Relaxed structures from a DFT study of Si on Ge's site at the coherent twin boundary on (111) in Ge (Fd-3m)

They can include metastable forms, forms that only their symmetry keeps from distorting, and reference structures, such as a clean host or a free molecule. Many lattices were held, and may come from another functional. Learned potentials proposed many of the starting structures, and made any amorphous part.

A periodic cell with the fault and a point defect at one site (239 Ge and 1 Si atoms), relaxed in r2SCAN:
240
Lattice="12.0491 -6.9566 0 0 13.9131 0 0 0 32.8123" pbc="T T T"
Ge 0.001 0.001 0.032
Ge 6.023 -3.478 2.449
Ge 10.045 -3.488 2.449
Ge 4.006 0.001 2.449
Ge 8.033 0 2.449
Ge 2.004 3.469 2.45
Ge 6.027 3.479 2.449
Ge 10.047 3.487 2.448
Ge 0 6.955 2.449
Ge 4.017 6.957 2.449
Ge 8.043 6.957 2.448
Ge 2.002 10.443 2.449
Si -0.001 13.912 2.45
Ge 8.033 -4.637 3.265
Ge 6.019 -1.157 3.265
Ge 10.043 -1.165 3.266
Ge 1.976 -1.14 3.253
Ge 0 2.28 3.253
Ge 4.018 2.32 3.265
Ge 8.039 2.324 3.266
Ge 2.008 5.791 3.266
Ge 6.032 5.8 3.266
Ge 10.074 5.816 3.253
Ge 0.001 9.275 3.266
Ge 4.012 9.28 3.266
Ge 8.033 -4.638 5.721
Ge 2.003 -1.156 5.713
Ge 6.024 -1.159 5.721
Ge 10.041 -1.16 5.721
Ge 0 2.313 5.713
Ge 4.016 2.319 5.721
Ge 8.034 2.319 5.721
Ge 2.008 5.796 5.721
Ge 6.025 5.798 5.721
Ge 10.047 5.8 5.714
Ge 0 9.277 5.721
Ge 4.015 9.275 5.721
Ge 10.043 -5.797 6.543
Ge 4.013 -2.316 6.537
Ge 8.033 -2.319 6.543
Ge 2.009 1.16 6.543
Ge 6.026 1.16 6.542
Ge 10.043 1.159 6.543
Ge 0.001 4.633 6.537
Ge 4.018 4.638 6.543
Ge 8.038 4.641 6.536
Ge 2.008 8.116 6.543
Ge 6.025 8.117 6.543
Ge 0.001 11.596 6.544
Ge 10.042 -5.797 9.022
Ge 4.015 -2.317 9.018
Ge 8.033 -2.319 9.021
Ge 2.009 1.16 9.022
Ge 6.026 1.16 9.021
Ge 10.042 1.159 9.022
Ge 0.001 4.635 9.017
Ge 4.018 4.638 9.021
Ge 8.036 4.639 9.017
Ge 2.009 8.116 9.022
Ge 6.025 8.117 9.022
Ge 0.001 11.595 9.023
Ge 8.033 -4.638 9.844
Ge 2.008 -1.159 9.844
Ge 6.023 -1.16 9.842
Ge 10.042 -1.161 9.842
Ge 0 2.318 9.844
Ge 4.017 2.319 9.844
Ge 8.033 2.32 9.842
Ge 2.007 5.796 9.842
Ge 6.026 5.796 9.842
Ge 10.041 5.797 9.844
Ge 0 9.275 9.844
Ge 4.016 9.276 9.842
Ge 8.034 -4.637 12.3
Ge 2.01 -1.159 12.3
Ge 6.025 -1.159 12.299
Ge 10.043 -1.16 12.299
Ge 0.001 2.32 12.3
Ge 4.018 2.319 12.3
Ge 8.034 2.32 12.299
Ge 2.009 5.797 12.299
Ge 6.026 5.797 12.298
Ge 10.042 5.798 12.3
Ge 0.001 9.276 12.3
Ge 4.017 9.277 12.299
Ge 6.025 -3.478 13.118
Ge 10.042 -3.478 13.118
Ge 0.001 0 13.118
Ge 4.017 0 13.118
Ge 8.034 0 13.116
Ge 2.009 3.478 13.118
Ge 6.025 3.478 13.117
Ge 10.041 3.478 13.118
Ge 0.001 6.956 13.118
Ge 4.017 6.957 13.116
Ge 8.033 6.957 13.118
Ge 2.009 10.435 13.118
Ge 6.026 -3.478 15.577
Ge 10.042 -3.478 15.577
Ge 0.001 0 15.577
Ge 4.018 0 15.577
Ge 8.034 0 15.575
Ge 2.009 3.479 15.577
Ge 6.026 3.478 15.576
Ge 10.042 3.478 15.577
Ge 0.001 6.957 15.577
Ge 4.017 6.957 15.576
Ge 8.034 6.957 15.577
Ge 2.009 10.435 15.577
Ge 10.041 -5.797 16.396
Ge 4.017 -2.319 16.396
Ge 8.033 -2.319 16.396
Ge 2.009 1.159 16.396
Ge 6.025 1.159 16.396
Ge 10.041 1.159 16.396
Ge 0 4.637 16.396
Ge 4.017 4.638 16.396
Ge 8.033 4.637 16.396
Ge 2.009 8.116 16.396
Ge 6.025 8.116 16.396
Ge 0 11.594 16.396
Ge 10.042 -5.797 18.855
Ge 4.017 -2.319 18.855
Ge 8.033 -2.318 18.855
Ge 2.009 1.16 18.855
Ge 6.025 1.16 18.855
Ge 10.041 1.16 18.855
Ge 0.001 4.638 18.855
Ge 4.017 4.638 18.855
Ge 8.033 4.638 18.855
Ge 2.009 8.116 18.855
Ge 6.025 8.116 18.855
Ge 0.001 11.595 18.855
Ge 8.033 -4.638 19.673
Ge 2.008 -1.16 19.673
Ge 6.025 -1.16 19.673
Ge 10.041 -1.16 19.673
Ge 0 2.319 19.673
Ge 4.016 2.319 19.673
Ge 8.033 2.319 19.673
Ge 2.008 5.797 19.673
Ge 6.025 5.797 19.673
Ge 10.041 5.797 19.673
Ge 0 9.275 19.673
Ge 4.016 9.275 19.673
Ge 8.034 -4.637 22.129
Ge 2.009 -1.158 22.129
Ge 6.026 -1.159 22.129
Ge 10.042 -1.158 22.129
Ge 0.001 2.32 22.129
Ge 4.017 2.32 22.129
Ge 8.034 2.32 22.129
Ge 2.009 5.798 22.129
Ge 6.026 5.798 22.13
Ge 10.042 5.798 22.129
Ge 0.001 9.277 22.129
Ge 4.018 9.277 22.13
Ge 6.025 -3.478 22.952
Ge 10.041 -3.478 22.951
Ge 0 0.001 22.95
Ge 4.016 0.001 22.951
Ge 8.033 0 22.951
Ge 2.008 3.479 22.951
Ge 6.024 3.478 22.952
Ge 10.041 3.479 22.951
Ge 0 6.958 22.952
Ge 4.017 6.957 22.951
Ge 8.033 6.957 22.952
Ge 2.008 10.435 22.951
Ge 6.026 -3.479 25.432
Ge 10.041 -3.477 25.431
Ge 0 0.001 25.43
Ge 4.016 0.001 25.431
Ge 8.032 0.001 25.43
Ge 2.008 3.479 25.431
Ge 6.023 3.478 25.432
Ge 10.04 3.479 25.431
Ge 0 6.959 25.431
Ge 4.016 6.957 25.43
Ge 8.032 6.957 25.431
Ge 2.008 10.436 25.431
Ge 8.035 -4.637 26.255
Ge 2.008 -1.158 26.253
Ge 6.025 -1.158 26.253
Ge 10.042 -1.158 26.252
Ge 0 2.32 26.253
Ge 4.015 2.319 26.256
Ge 8.033 2.32 26.253
Ge 2.009 5.799 26.253
Ge 6.025 5.798 26.253
Ge 10.042 5.799 26.253
Ge 0 9.278 26.255
Ge 4.017 9.277 26.252
Ge 8.035 -4.64 28.713
Ge 2.007 -1.159 28.709
Ge 6.024 -1.16 28.709
Ge 10.04 -1.159 28.708
Ge 0 2.319 28.709
Ge 4.013 2.317 28.713
Ge 8.032 2.319 28.708
Ge 2.007 5.798 28.708
Ge 6.023 5.796 28.709
Ge 10.04 5.797 28.709
Ge -0.001 9.279 28.712
Ge 4.016 9.275 28.708
Ge 10.045 -5.799 29.533
Ge 4.016 -2.319 29.526
Ge 8.033 -2.319 29.527
Ge 2.004 1.158 29.533
Ge 6.024 1.159 29.527
Ge 10.041 1.16 29.526
Ge 0 4.638 29.526
Ge 4.015 4.638 29.527
Ge 8.033 4.638 29.526
Ge 2.008 8.117 29.527
Ge 6.024 8.116 29.526
Ge 0 11.599 29.533
Ge 10.046 -5.801 31.993
Ge 4.015 -2.319 31.985
Ge 8.033 -2.319 31.985
Ge 2.002 1.156 31.994
Ge 6.024 1.159 31.985
Ge 10.041 1.159 31.985
Ge 0 4.636 31.985
Ge 4.016 4.637 31.986
Ge 8.033 4.638 31.985
Ge 2.008 8.116 31.985
Ge 6.024 8.115 31.984
Ge 0 11.6 31.993
Ge 6.024 -3.478 32.802
Ge 10.041 -3.479 32.803
Ge 4.016 0.001 32.803
Ge 8.033 0 32.803
Ge 2.008 3.478 32.804
Ge 6.026 3.479 32.802
Ge 10.042 3.478 32.803
Ge 0 6.956 32.803
Ge 4.017 6.957 32.803
Ge 8.033 6.958 32.803
Ge 2.008 10.435 32.803

A periodic cell with the fault and a point defect at one site (239 Ge and 1 Si atoms), relaxed in r2SCAN:
240
Lattice="12.0491 -6.9566 0 0 13.9131 0 0 0 32.8123" pbc="T T T"
Ge 6.025 -3.478 2.448
Ge 10.041 -3.478 2.447
Ge -0.001 0 2.407
Ge 4.015 -0.001 2.448
Ge 8.032 0.001 2.448
Ge 2.007 3.479 2.448
Ge 6.024 3.478 2.448
Ge 10.04 3.479 2.448
Ge 0 6.958 2.448
Ge 4.016 6.957 2.448
Ge 8.033 6.956 2.447
Ge 2.008 10.436 2.447
Ge 8.034 -4.637 3.265
Ge 2.003 -1.156 3.257
Ge 6.025 -1.158 3.265
Ge 10.041 -1.159 3.265
Ge 0 2.313 3.257
Ge 4.016 2.319 3.265
Ge 8.033 2.32 3.266
Ge 2.008 5.798 3.266
Ge 6.025 5.798 3.265
Ge 10.046 5.801 3.258
Ge 0 9.277 3.265
Ge 4.017 9.276 3.265
Ge 8.032 -4.638 5.721
Ge 2.004 -1.158 5.715
Ge 6.024 -1.159 5.721
Ge 10.04 -1.16 5.721
Ge -0.001 2.315 5.715
Ge 4.016 2.318 5.721
Ge 8.032 2.319 5.721
Ge 2.008 5.797 5.721
Ge 6.024 5.797 5.721
Ge 10.044 5.799 5.715
Ge -0.001 9.276 5.721
Ge 4.015 9.275 5.721
Ge 10.041 -5.797 6.542
Ge 4.014 -2.317 6.539
Ge 8.033 -2.319 6.543
Ge 2.008 1.159 6.542
Ge 6.025 1.16 6.543
Ge 10.041 1.16 6.543
Ge 0 4.635 6.538
Ge 4.017 4.638 6.543
Ge 8.035 4.64 6.539
Ge 2.008 8.116 6.543
Ge 6.025 8.116 6.543
Ge 0 11.595 6.543
Ge 10.042 -5.797 9.021
Ge 4.016 -2.318 9.019
Ge 8.033 -2.319 9.022
Ge 2.008 1.159 9.021
Ge 6.025 1.159 9.022
Ge 10.041 1.159 9.022
Ge 0.001 4.636 9.019
Ge 4.017 4.637 9.022
Ge 8.034 4.638 9.019
Ge 2.008 8.116 9.022
Ge 6.025 8.116 9.022
Ge 0.001 11.595 9.022
Ge 8.032 -4.638 9.844
Ge 2.008 -1.16 9.844
Ge 6.023 -1.16 9.843
Ge 10.041 -1.16 9.843
Ge 0 2.318 9.844
Ge 4.016 2.318 9.844
Ge 8.032 2.319 9.843
Ge 2.007 5.796 9.843
Ge 6.025 5.796 9.843
Ge 10.041 5.797 9.844
Ge 0 9.275 9.844
Ge 4.016 9.275 9.843
Ge 8.034 -4.638 12.3
Ge 2.009 -1.159 12.3
Ge 6.025 -1.16 12.3
Ge 10.042 -1.16 12.299
Ge 0.001 2.319 12.3
Ge 4.017 2.319 12.3
Ge 8.034 2.319 12.3
Ge 2.009 5.797 12.299
Ge 6.026 5.797 12.299
Ge 10.042 5.797 12.3
Ge 0.001 9.276 12.3
Ge 4.017 9.276 12.3
Ge 6.025 -3.479 13.118
Ge 10.041 -3.479 13.118
Ge 0 0 13.118
Ge 4.017 0 13.119
Ge 8.033 0 13.117
Ge 2.008 3.478 13.119
Ge 6.025 3.478 13.118
Ge 10.041 3.478 13.119
Ge 0 6.956 13.118
Ge 4.017 6.956 13.117
Ge 8.033 6.956 13.119
Ge 2.009 10.434 13.119
Ge 6.026 -3.479 15.577
Ge 10.042 -3.478 15.577
Ge 0.001 0 15.577
Ge 4.017 0 15.577
Ge 8.034 0 15.577
Ge 2.009 3.478 15.577
Ge 6.025 3.478 15.577
Ge 10.042 3.478 15.577
Ge 0.001 6.957 15.577
Ge 4.017 6.956 15.577
Ge 8.034 6.956 15.577
Ge 2.009 10.435 15.577
Ge 10.041 -5.798 16.396
Ge 4.017 -2.32 16.396
Ge 8.033 -2.319 16.396
Ge 2.009 1.159 16.396
Ge 6.025 1.158 16.396
Ge 10.041 1.159 16.396
Ge 0 4.637 16.396
Ge 4.017 4.637 16.396
Ge 8.033 4.637 16.396
Ge 2.009 8.115 16.396
Ge 6.025 8.115 16.396
Ge 0 11.594 16.396
Ge 10.042 -5.797 18.855
Ge 4.018 -2.319 18.855
Ge 8.034 -2.319 18.855
Ge 2.009 1.159 18.855
Ge 6.026 1.159 18.855
Ge 10.042 1.159 18.855
Ge 0.001 4.638 18.855
Ge 4.017 4.638 18.855
Ge 8.034 4.637 18.855
Ge 2.009 8.116 18.855
Ge 6.025 8.116 18.855
Ge 0.001 11.594 18.855
Ge 8.033 -4.638 19.673
Ge 2.009 -1.16 19.673
Ge 6.025 -1.16 19.674
Ge 10.041 -1.16 19.674
Ge 0 2.318 19.673
Ge 4.017 2.318 19.673
Ge 8.033 2.318 19.674
Ge 2.008 5.797 19.674
Ge 6.025 5.796 19.674
Ge 10.041 5.796 19.673
Ge 0 9.275 19.673
Ge 4.017 9.275 19.674
Ge 8.035 -4.637 22.129
Ge 2.01 -1.159 22.129
Ge 6.026 -1.159 22.13
Ge 10.043 -1.159 22.13
Ge 0.001 2.32 22.129
Ge 4.017 2.319 22.129
Ge 8.034 2.319 22.13
Ge 2.009 5.798 22.13
Ge 6.026 5.797 22.13
Ge 10.042 5.798 22.129
Ge 0.001 9.276 22.129
Ge 4.018 9.276 22.13
Ge 6.026 -3.479 22.953
Ge 10.041 -3.478 22.952
Ge 0 0 22.951
Ge 4.017 0 22.952
Ge 8.033 0 22.952
Ge 2.009 3.478 22.952
Ge 6.024 3.477 22.953
Ge 10.041 3.478 22.952
Ge 0.001 6.958 22.953
Ge 4.017 6.956 22.952
Ge 8.033 6.957 22.952
Ge 2.009 10.435 22.952
Ge 6.027 -3.479 25.433
Ge 10.041 -3.478 25.431
Ge 0 0 25.429
Ge 4.016 0 25.431
Ge 8.032 0 25.431
Ge 2.007 3.479 25.431
Ge 6.022 3.477 25.433
Ge 10.04 3.479 25.431
Ge 0 6.96 25.432
Ge 4.016 6.957 25.431
Ge 8.032 6.956 25.431
Ge 2.008 10.435 25.431
Ge 8.036 -4.639 26.257
Ge 2.009 -1.159 26.252
Ge 6.026 -1.159 26.253
Ge 10.042 -1.158 26.253
Ge 0 2.319 26.252
Ge 4.014 2.318 26.257
Ge 8.033 2.32 26.253
Ge 2.008 5.798 26.253
Ge 6.025 5.797 26.253
Ge 10.042 5.798 26.252
Ge 0.001 9.28 26.257
Ge 4.017 9.276 26.253
Ge 8.036 -4.64 28.715
Ge 2.007 -1.159 28.707
Ge 6.024 -1.161 28.709
Ge 10.041 -1.158 28.708
Ge 0 2.318 28.708
Ge 4.011 2.316 28.714
Ge 8.031 2.319 28.709
Ge 2.007 5.798 28.709
Ge 6.023 5.796 28.709
Ge 10.041 5.797 28.708
Ge -0.001 9.281 28.714
Ge 4.016 9.275 28.708
Ge 10.047 -5.8 29.535
Ge 4.016 -2.318 29.526
Ge 8.034 -2.319 29.526
Ge 2.003 1.156 29.534
Ge 6.024 1.159 29.526
Ge 10.041 1.161 29.526
Ge 0 4.638 29.526
Ge 4.015 4.637 29.527
Ge 8.033 4.638 29.526
Ge 2.008 8.118 29.526
Ge 6.025 8.116 29.526
Ge 0 11.602 29.535
Ge 10.074 -5.816 31.998
Ge 4.016 -2.319 31.985
Ge 8.037 -2.322 31.984
Ge 1.974 1.14 31.998
Ge 6.018 1.157 31.985
Ge 10.042 1.166 31.984
Ge -0.001 4.638 31.984
Ge 4.011 4.633 31.985
Ge 8.032 4.637 31.985
Ge 2.007 8.122 31.984
Ge 6.03 8.114 31.984
Ge -0.001 11.633 31.998
Ge 6.026 -3.479 32.802
Ge 10.046 -3.486 32.802
Si 0 0.001 32.803
Ge 4.006 0 32.802
Ge 8.033 0.001 32.802
Ge 2.002 3.47 32.803
Ge 6.023 3.478 32.802
Ge 10.046 3.488 32.802
Ge 0 6.958 32.802
Ge 4.017 6.957 32.802
Ge 8.043 6.957 32.802
Ge 2.003 10.444 32.802
